Relaxed surfaces of Mn5FeAs4 (C2/m)

Miller indices refer to the conventional cell with roughly a = 13.3 Å, b = 3.7 Å, c = 9.1 Å, beta = 132.2°. A slab's termination, or an adsorbate's site, needn't be the most stable one. Unless it was free, the lattice is the bulk crystal's, which may come from another functional.

A (100) slab (16 As, 4 Fe and 20 Mn atoms), relaxed in r2SCAN:
40
Lattice="3.7186 0 0 0 8.9226 0 0 0 33.7859" pbc="T T F"
As 0 0.449 7.147
Mn 1.859 7.776 7.854
Mn 1.859 1.513 8.592
As 0 6.302 8.861
Mn 1.859 4.473 9.604
Fe 0 8.842 9.625
As 0 2.592 10.034
Mn 1.859 7.226 10.641
Mn 1.859 1.212 11.453
As 1.859 5.158 12.039
As 0 8.446 11.99
Mn 0 3.452 12.495
Mn 0 6.339 13.387
As 1.859 2.117 13.827
Fe 1.859 4.665 14.448
Mn 0 0.211 14.46
As 1.859 7.233 15.061
Mn 0 3.003 15.505
Mn 0 5.875 16.342
As 0 0.917 16.916
As 1.859 4.182 16.869
Mn 1.859 8.146 17.443
Mn 1.859 2.096 18.281
As 0 6.789 18.725
Fe 0 0.434 19.338
Mn 1.859 4.889 19.326
As 0 2.983 19.959
Mn 1.859 7.683 20.399
Mn 1.859 1.647 21.291
As 0 8.864 21.747
As 1.859 5.576 21.796
Mn 0 3.887 22.333
Mn 0 6.796 23.144
As 1.859 2.507 23.752
Mn 0 0.626 24.182
Fe 1.859 5.18 24.161
As 1.859 7.72 24.924
Mn 0 3.586 25.194
Mn 0 6.246 25.932
As 1.859 4.651 26.639

A (31-1) slab (32 As, 8 Fe and 40 Mn atoms), relaxed in r2SCAN:
80
Lattice="9.6665 0 0 -2.4683 12.0355 0 0 0 25.0734" pbc="T T F"
As 3.933 4.157 6.982
As 7.532 10.175 6.982
As 6.048 0.922 7.875
Mn 1.783 5.075 7.924
As -0.02 6.94 7.875
Mn 5.382 11.093 7.924
Mn 0.702 0.255 8.228
Mn 4.301 6.273 8.228
Fe 8.119 1.987 8.449
Fe 2.051 8.004 8.449
Mn 3.199 2.304 8.536
As 0.635 2.899 8.473
Mn 5.828 3.478 8.537
Mn 6.798 8.322 8.536
As 4.234 8.917 8.473
Mn -0.24 9.496 8.537
Mn 8.669 4.823 8.962
Mn 2.601 10.84 8.962
As 6.429 5.861 9.408
As 0.361 11.879 9.408
As 8.678 0.073 10.114
As 2.611 6.09 10.114
Mn 6.378 1.17 10.451
Mn 0.311 7.188 10.451
As 4.43 2.942 10.757
As -1.638 8.959 10.757
Mn 9.092 2.469 10.853
Mn 3.024 8.487 10.853
Fe 6.817 3.993 11.047
Fe 0.75 10.011 11.047
Mn 1.996 3.99 11.324
Mn 5.595 10.008 11.324
As -0.502 5.045 11.526
Mn 4.639 5.492 11.463
As 3.097 11.063 11.526
Mn -1.428 11.51 11.463
Mn 3.599 0.778 11.752
Mn 7.198 6.796 11.752
As 1.326 1.829 12.399
As 4.925 7.847 12.399
As 7.255 2.175 12.675
As 1.188 8.193 12.675
Mn 4.982 3.227 13.321
Mn -1.085 9.244 13.321
As 3.017 4.977 13.547
As 6.616 10.995 13.547
Mn 7.541 4.53 13.611
Mn 1.474 10.548 13.611
Mn 6.585 0.014 13.75
Mn 0.518 6.032 13.75
Fe 1.764 0.012 14.027
Fe 5.363 6.029 14.027
Mn 9.156 1.535 14.22
Mn 3.089 7.553 14.22
As 4.152 1.063 14.316
As 7.751 7.081 14.316
Mn 2.203 2.834 14.623
Mn 5.802 8.852 14.623
As -0.096 3.932 14.959
As 3.503 9.95 14.959
As 5.752 4.161 15.666
As -0.316 10.179 15.666
Mn 3.512 5.2 16.112
Mn 7.111 11.217 16.112
Mn 2.754 0.526 16.537
Mn 5.382 1.7 16.537
Mn 6.353 6.544 16.537
Mn -0.685 7.718 16.537
As 7.947 1.105 16.601
Fe 0.463 2.018 16.625
As 1.879 7.123 16.601
Fe 4.062 8.036 16.625
Mn 7.879 3.75 16.845
Mn 1.812 9.767 16.845
Mn 0.731 4.947 17.15
Mn 4.33 10.965 17.15
As 2.534 3.083 17.198
As 6.133 9.1 17.198
As 8.248 5.865 18.092
As 2.181 11.883 18.092

A (10-1) slab (16 As, 4 Fe and 20 Mn atoms), relaxed in r2SCAN:
40
Lattice="3.7186 0 0 0 9.7793 0 0 0 32.7127" pbc="T T F"
As 1.859 5.218 7.239
Mn 0 3.684 8.034
Mn 0 6.394 8.54
As 1.859 2.187 8.754
Fe 1.859 4.67 9.742
Mn 1.859 0.063 10.013
As 1.859 7.288 10.035
Mn 0 2.695 10.677
Mn 0 5.844 11.308
As 0 0.361 11.717
As 1.859 3.992 12.09
Mn 1.859 8.321 12.399
Mn 1.859 1.632 13.049
As 0 6.969 13.545
Mn 0 4.464 14.033
Fe 0 9.383 14.146
As 0 2.014 14.747
Mn 1.859 7.453 15.26
Mn 1.859 0.577 15.844
As 1.859 5.013 16.019
As 0 8.684 16.689
Mn 0 3.341 16.863
Mn 0 6.244 17.448
As 1.859 1.904 17.96
Fe 1.859 4.315 18.561
Mn 1.859 9.233 18.675
As 1.859 6.729 19.163
Mn 0 2.286 19.659
Mn 0 5.376 20.309
As 0 9.706 20.617
As 1.859 3.557 20.99
Mn 1.859 7.853 21.4
Mn 1.859 1.223 22.03
Mn 0 3.855 22.694
As 0 6.409 22.673
Fe 0 9.028 22.965
As 0 1.731 23.953
Mn 1.859 7.304 24.167
Mn 1.859 0.234 24.674
As 0 8.48 25.468
